Relaxed crystal structures

MoOCl4 (I4), relaxed in r2SCAN+D4:
{"group": "I4", "cell": {"a": 8.39, "c": 4.043}, "sites": [["Mo", "2a", 0, 0, 0], ["O", "2a", 0, 0, 0.4167], ["Cl", "8c", 0.0706, 0.74, 0.9046]]}

IrOF4 (I4/m), relaxed in r2SCAN+D4:
{"group": "I4/m", "cell": {"a": 6.482, "c": 3.658}, "sites": [["Ir", "2a", 0, 0, 0], ["O", "2b", 0, 0, 0.5], ["F", "8h", 0.0857, 0.2744, 0]]}

UOF4 (I4/m), relaxed in r2SCAN+D4:
{"group": "I4/m", "cell": {"a": 6.63, "c": 4.108}, "sites": [["U", "2a", 0, 0, 0], ["O", "2b", 0, 0, 0.5], ["F", "8h", 0.1003, 0.2874, 0]]}

MoOBr4 (I4), relaxed in r2SCAN+D4:
{"group": "I4", "cell": {"a": 8.977, "c": 3.96}, "sites": [["Mo", "2a", 0, 0, 0], ["O", "2a", 0, 0, 0.4295], ["Br", "8c", 0.0725, 0.7386, 0.9116]]}

MoOF4 (I4), relaxed in r2SCAN+D4:
{"group": "I4", "cell": {"a": 6.315, "c": 4.122}, "sites": [["Mo", "2a", 0, 0, 0], ["O", "2a", 0, 0, 0.4063], ["F", "8c", 0.0852, 0.7287, 0.9035]]}
